Relaxed surfaces of PbTiO3 (Pm-3m)

Miller indices refer to the conventional cell with roughly a = 4.0 Å. A slab's termination, or an adsorbate's site, needn't be the most stable one. Unless it was free, the lattice is the bulk crystal's, which may come from another functional.

A (210) slab (36 O, 12 Pb and 12 Ti atoms), relaxed in r2SCAN+rVV10 with the first 24 atoms held:
60
Lattice="7.8482 0 0 0 8.7746 0 0 0 25.2295" pbc="T T F"
O 1.962 2.632 10.86
O 5.886 2.632 10.86
Pb 0 7.02 10.86
Pb 3.924 7.02 10.86
O 0 0.877 11.737
Ti 1.962 0.877 11.737
O 3.924 0.877 11.737
Ti 5.886 0.877 11.737
O 1.962 5.265 11.737
O 5.886 5.265 11.737
Pb 0 3.51 12.615
Pb 3.924 3.51 12.615
O 1.962 7.897 12.615
O 5.886 7.897 12.615
O 1.962 1.755 13.492
O 5.886 1.755 13.492
O 0 6.142 13.492
Ti 1.962 6.142 13.492
O 3.924 6.142 13.492
Ti 5.886 6.142 13.492
Pb 0 0 14.37
Pb 3.924 0 14.37
O 1.962 4.387 14.37
O 5.886 4.387 14.37
Pb 3.566 2.914 7.05
O 6.237 0.123 7.183
O 2.169 1.212 7.499
Pb 0.071 5.193 7.529
O 0.78 7.215 8.045
O 2.144 4.155 8.188
O 3.771 7.569 8.18
O 5.607 3.273 8.297
Ti 5.578 7.784 8.347
Ti 2.134 8.388 8.285
Pb 7.22 1.656 8.631
O 6.065 6.036 8.825
O 0.075 4.49 9.792
Ti 5.698 4.278 9.88
O 5.952 8.707 9.916
Ti 1.954 4.197 10.039
O 3.91 4.577 10.099
O 1.957 8.607 10.087
O 7.835 2.443 15.13
O 5.881 7.187 15.143
Ti 5.879 2.822 15.191
Ti 1.774 2.742 15.35
O 2.027 7.087 15.313
O 3.999 2.53 15.437
O 2.141 0.984 16.405
Pb 3.295 5.364 16.598
O 1.683 3.747 16.932
Ti 6.058 7.407 16.944
Ti 1.654 8.01 16.883
O 6.068 2.865 17.041
O 7.695 8.225 17.05
O 4.704 8.58 17.185
Pb 3.995 1.827 17.701
O 6.093 5.808 17.73
O 2.313 6.897 18.046
Pb 7.49 4.106 18.179

A (210) slab (18 O, 6 Pb and 6 Ti atoms), relaxed in r2SCAN+rVV10 with the first 10 atoms held:
30
Lattice="3.9241 0 0 0 8.7746 0 0 0 24.3521" pbc="T T F"
O 1.962 2.632 10.86
Pb 0 7.02 10.86
O 0 0.877 11.737
Ti 1.962 0.877 11.737
O 1.962 5.265 11.737
Pb 0 3.51 12.615
O 1.962 7.897 12.615
O 1.962 1.755 13.492
O 0 6.142 13.492
Ti 1.962 6.142 13.492
O 1.962 0.656 7.303
Pb 0 5.292 7.602
O 1.962 3.418 8.242
O 0 7.682 8.175
Ti 1.962 7.989 8.327
Pb 0 1.751 8.42
O 1.962 6.014 8.712
O 0 4.501 9.832
Ti 1.962 4.212 9.894
O 1.962 8.677 10.002
Pb 0 0.289 14.249
O 1.962 4.43 14.341
O 0 2.705 15.188
O 1.962 7.006 15.396
Ti 1.962 2.771 15.458
O 1.962 0.89 16.157
Pb 0 5.144 16.159
Ti 1.962 8.052 16.839
O 1.962 3.798 16.884
O 0 7.794 17.292

A (100) slab (24 O, 8 Pb and 8 Ti atoms), relaxed in r2SCAN+rVV10 with the first 16 atoms held:
40
Lattice="3.9241 0 0 0 7.8482 0 0 0 30.3965" pbc="T T F"
O 1.962 0 13.236
O 0 1.962 13.236
Ti 1.962 1.962 13.236
O 1.962 3.924 13.236
O 0 5.886 13.236
Ti 1.962 5.886 13.236
Pb 0 0 15.198
O 1.962 1.962 15.198
Pb 0 3.924 15.198
O 1.962 5.886 15.198
O 1.962 0 17.16
O 0 1.962 17.16
Ti 1.962 1.962 17.16
O 1.962 3.924 17.16
O 0 5.886 17.16
Ti 1.962 5.886 17.16
O 1.962 6.018 7.319
Pb 0 7.544 7.479
O 1.962 0.13 9.04
Ti 1.962 5.719 9.055
O 0 1.981 9.197
O 1.962 3.91 9.328
O 0 6.043 9.278
Ti 1.962 1.96 9.458
Pb 0 3.973 11.195
O 1.962 1.947 11.255
O 1.962 5.955 11.27
Pb 0 7.63 11.251
O 1.962 2.031 19.126
Pb 0 3.705 19.145
O 1.962 5.871 19.141
Pb 0 0.049 19.201
Ti 1.962 5.884 20.938
O 0 2.118 21.119
O 1.962 7.834 21.068
O 0 5.905 21.199
Ti 1.962 1.795 21.341
O 1.962 4.054 21.357
Pb 0 3.62 22.918
O 1.962 2.094 23.078

A (310) slab (54 O, 18 Pb and 18 Ti atoms), relaxed in r2SCAN+rVV10 with the first 34 atoms held:
90
Lattice="7.8482 0 0 0 12.4092 0 0 0 25.8682" pbc="T T F"
O 1.962 5.584 11.073
O 5.886 5.584 11.073
O 1.962 11.789 11.073
O 5.886 11.789 11.073
O 0 3.723 11.693
Ti 1.962 3.723 11.693
O 3.924 3.723 11.693
Ti 5.886 3.723 11.693
Pb 0 9.927 11.693
Pb 3.924 9.927 11.693
O 1.962 1.861 12.314
O 5.886 1.861 12.314
O 1.962 8.066 12.314
O 5.886 8.066 12.314
O 0 0 12.934
Ti 1.962 0 12.934
O 3.924 0 12.934
Ti 5.886 0 12.934
Pb 0 6.205 12.934
Pb 3.924 6.205 12.934
O 1.962 4.343 13.555
O 5.886 4.343 13.555
O 1.962 10.548 13.555
O 5.886 10.548 13.555
Pb 0 2.482 14.175
Pb 3.924 2.482 14.175
O 0 8.686 14.175
Ti 1.962 8.686 14.175
O 3.924 8.686 14.175
Ti 5.886 8.686 14.175
O 1.962 0.62 14.795
O 5.886 0.62 14.795
O 1.962 6.825 14.795
O 5.886 6.825 14.795
O 1.962 10.281 7.41
O 5.886 10.281 7.41
O 0 2.621 7.702
O 3.924 2.621 7.702
Pb 0 8.922 7.92
Pb 3.924 8.922 7.92
Ti 1.962 2.334 8.121
Ti 5.886 2.334 8.121
O 1.962 0.63 8.572
O 5.886 0.63 8.572
O 1.962 6.74 8.652
O 5.886 6.74 8.652
Ti 1.962 11.108 8.984
Ti 5.886 11.108 8.984
O 0 11.061 9.198
O 3.924 11.061 9.198
Pb 0 5.253 9.252
Pb 3.924 5.253 9.252
O 1.962 3.134 9.704
O 5.886 3.134 9.704
O 1.962 9.302 9.842
O 5.886 9.302 9.842
O 0 7.416 10.442
O 3.924 7.416 10.442
Ti 1.962 7.48 10.354
Ti 5.886 7.48 10.354
Pb 0 1.004 10.553
Pb 3.924 1.004 10.553
Pb 0 10.987 15.413
Pb 3.924 10.987 15.413
O 0 4.764 15.533
O 3.924 4.764 15.533
Ti 1.962 5.161 15.57
Ti 5.886 5.161 15.57
O 1.962 9.465 16.016
O 5.886 9.465 16.016
O 1.962 3.07 16.448
O 5.886 3.07 16.448
Ti 1.962 1.106 16.56
Ti 5.886 1.106 16.56
O 0 1.375 16.696
O 3.924 1.375 16.696
O 1.962 5.615 17.299
O 5.886 5.615 17.299
O 1.962 11.981 17.53
O 5.886 11.981 17.53
Pb 0 3.728 17.63
Pb 3.924 3.728 17.63
Pb 0 7.559 17.661
Pb 3.924 7.559 17.661
O 0 10.042 17.735
O 3.924 10.042 17.735
Ti 1.962 10.048 17.781
Ti 5.886 10.048 17.781
O 1.962 8.49 18.717
O 5.886 8.49 18.717

A (310) slab (54 O, 18 Pb and 18 Ti atoms), relaxed in r2SCAN+rVV10 with the first 34 atoms held:
90
Lattice="7.8482 0 0 0 12.4092 0 0 0 25.8682" pbc="T T F"
O 1.962 1.861 11.073
O 5.886 1.861 11.073
O 1.962 8.066 11.073
O 5.886 8.066 11.073
O 0 0 11.693
Ti 1.962 0 11.693
O 3.924 0 11.693
Ti 5.886 0 11.693
Pb 0 6.205 11.693
Pb 3.924 6.205 11.693
O 1.962 4.343 12.314
O 5.886 4.343 12.314
O 1.962 10.548 12.314
O 5.886 10.548 12.314
Pb 0 2.482 12.934
Pb 3.924 2.482 12.934
O 0 8.686 12.934
Ti 1.962 8.686 12.934
O 3.924 8.686 12.934
Ti 5.886 8.686 12.934
O 1.962 0.62 13.555
O 5.886 0.62 13.555
O 1.962 6.825 13.555
O 5.886 6.825 13.555
O 0 4.964 14.175
Ti 1.962 4.964 14.175
O 3.924 4.964 14.175
Ti 5.886 4.964 14.175
Pb 0 11.168 14.175
Pb 3.924 11.168 14.175
O 1.962 3.102 14.795
O 5.886 3.102 14.795
O 1.962 9.307 14.795
O 5.886 9.307 14.795
O 1.962 0.557 7.438
O 1.962 6.558 7.431
O 4.047 11.259 7.816
O 7.726 11.259 7.816
Ti 1.962 11.31 7.993
Pb 0.194 5.068 8.148
Pb 3.73 5.068 8.148
Ti 5.886 10.94 8.197
O 5.886 9.182 8.533
O 1.962 9.334 8.544
O 5.886 2.933 8.611
O 1.962 3.164 8.609
Pb 0.159 1.423 8.936
Pb 3.765 1.423 8.936
Ti 1.962 7.535 8.923
O 3.965 7.321 9.151
O 7.808 7.321 9.151
Ti 5.886 7.465 9.373
O 5.886 5.568 9.596
O 1.962 5.563 9.828
O 1.962 11.716 9.805
O 5.886 11.723 9.814
Ti 5.886 3.596 10.288
O 0 3.778 10.389
O 3.924 3.778 10.389
Pb 0.155 9.893 10.435
Pb 3.769 9.893 10.435
Ti 1.962 3.723 10.454
Ti 5.886 1.241 15.415
Pb 4.079 7.48 15.433
Pb 7.693 7.48 15.433
O 0 1.186 15.479
O 3.924 1.186 15.479
Ti 1.962 1.367 15.58
O 5.886 11.809 16.04
O 1.962 5.65 16.054
O 5.886 5.657 16.063
O 1.962 11.805 16.272
Ti 1.962 9.908 16.495
O 0.041 10.051 16.717
O 3.884 10.051 16.717
Pb 4.083 3.541 16.932
Pb 7.69 3.541 16.932
Ti 5.886 9.838 16.945
O 5.886 1.8 17.26
O 1.962 2.031 17.258
O 5.886 8.039 17.325
O 1.962 8.191 17.335
Ti 1.962 6.433 17.671
Pb 4.118 12.305 17.72
Pb 7.654 12.305 17.72
Ti 5.886 6.063 17.875
O 0.123 6.114 18.052
O 3.801 6.114 18.052
O 5.886 4.407 18.43
O 5.886 10.815 18.438
